Relaxed surfaces of Ge3TeSe2 (P3m1)

Miller indices refer to the conventional cell with roughly a = 4.0 Å, c = 10.3 Å. A slab's termination, or an adsorbate's site, needn't be the most stable one. Unless it was free, the lattice is the bulk crystal's, which may come from another functional.

A (10-12) slab (15 Ge, 10 Se and 5 Te atoms), relaxed in r2SCAN with the first 6 atoms held:
30
Lattice="4.0147 0 0 0 12.8244 0 0 0 26.2979" pbc="T T F"
Se 0 4.741 13.044
Se 0 8.906 12.973
Te 0 0.478 13.051
Ge 2.007 7.195 13.248
Ge 2.007 11.391 13.197
Ge 2.007 3.039 13.325
Te 0 4.698 7.227
Se 0 0.215 7.425
Ge 2.007 2.84 7.392
Se 0 8.879 7.475
Ge 2.007 11.377 7.519
Ge 2.007 7.238 7.609
Ge 0 0.597 9.98
Ge 0 5.076 10.076
Ge 0 9.267 10.057
Se 2.007 11 10.088
Te 2.007 2.544 10.155
Se 2.007 6.81 10.172
Ge 0 0.864 16.107
Se 2.007 2.609 16.118
Ge 0 5.061 16.104
Se 2.007 6.81 16.115
Ge 0 9.245 16.057
Te 2.007 11.192 16.081
Ge 2.007 3.015 18.698
Se 0 4.651 18.705
Ge 2.007 7.138 18.719
Se 0 0.502 18.791
Ge 2.007 11.717 18.849
Te 0 8.994 18.891

A (10-13) slab (15 Ge, 10 Se and 5 Te atoms), relaxed in r2SCAN with the first 10 atoms held:
30
Lattice="4.0147 0 0 2.0074 14.997 0 0 0 26.0467" pbc="T T F"
Ge 4.015 7.765 11.359
Se 2.007 9.496 11.422
Ge 4.015 11.89 12.126
Te 2.007 13.794 12.356
Ge 2.007 1.256 13.123
Se 4.015 2.979 13.179
Ge 2.007 5.346 13.857
Se 4.015 7.078 13.92
Ge 2.007 9.472 14.625
Te 4.015 11.375 14.854
Ge 2.01 1.892 7.375
Te 4.018 3.718 7.44
Ge 2.01 6.314 8.298
Se 4.018 7.903 8.583
Ge 2.009 10.368 9.016
Se 4.017 11.998 9.374
Ge 2.008 14.365 9.691
Te 2.01 1.277 10.113
Ge 4.016 3.731 10.433
Se 2.01 5.413 10.714
Ge 2.008 13.827 15.755
Se 2.009 0.516 15.98
Ge 4.014 2.927 16.202
Se 2.008 4.596 16.37
Ge 4.012 6.906 16.599
Te 2.006 8.679 17.277
Ge 4.013 11.317 17.673
Se 2.006 12.921 18.106
Ge 2.007 0.736 18.601
Se 4.014 2.352 18.733

A (10-11) slab (30 Ge, 20 Se and 10 Te atoms), relaxed in r2SCAN with the first 30 atoms held:
60
Lattice="8.0295 0 0 2.0074 11.3226 0 0 0 30.8044" pbc="T T F"
Ge 2.007 0.867 11.469
Ge 6.022 0.867 11.469
Se 2.007 9.731 11.894
Se 6.022 9.731 11.894
Ge 4.015 8.149 12.601
Ge 8.029 8.149 12.601
Se 2.007 5.726 13.037
Se 6.022 5.726 13.037
Ge 4.015 4.154 13.748
Ge 8.029 4.154 13.748
Te 2.007 1.609 14.144
Te 6.022 1.609 14.144
Ge 2.007 11.122 14.778
Ge 6.022 11.122 14.778
Se 4.015 8.663 15.203
Se 8.029 8.663 15.203
Ge 2.007 7.082 15.91
Ge 6.022 7.082 15.91
Se 4.015 4.658 16.346
Se 8.029 4.658 16.346
Ge 2.007 3.087 17.057
Ge 6.022 3.087 17.057
Te 4.015 0.541 17.453
Te 8.029 0.541 17.453
Ge 4.015 10.054 18.087
Ge 8.029 10.054 18.087
Se 2.007 7.596 18.512
Se 6.022 7.596 18.512
Ge 4.015 6.014 19.219
Ge 8.029 6.014 19.219
Te 2.043 3.971 7.465
Te 5.991 3.973 7.458
Ge 8.041 5.88 7.45
Ge 8.033 2.214 8.124
Ge 4.042 2.098 8.278
Se 4.026 11.065 8.839
Se 7.999 11.077 8.826
Ge 2.013 9.517 9.288
Ge 6.012 9.478 9.286
Se 8.031 6.705 9.768
Se 4.007 6.85 9.84
Ge 2.147 5.218 10.275
Ge 5.878 5.228 10.269
Te 4.015 2.727 10.9
Te 8.029 2.685 10.882
Se 2.015 3.542 19.871
Se 6.051 3.542 19.873
Ge 4.034 1.918 20.438
Ge 8.091 1.848 20.51
Te 8.018 10.477 20.853
Te 4.035 10.578 20.863
Ge 2.006 8.662 21.042
Ge 6.141 8.486 21.065
Se 7.954 6.426 21.727
Se 4.032 6.231 21.779
Ge 6.066 4.773 22.178
Ge 2.17 4.354 22.345
Se 8.126 2.279 22.949
Se 3.878 2.395 22.925
Ge 1.99 0.805 23.395
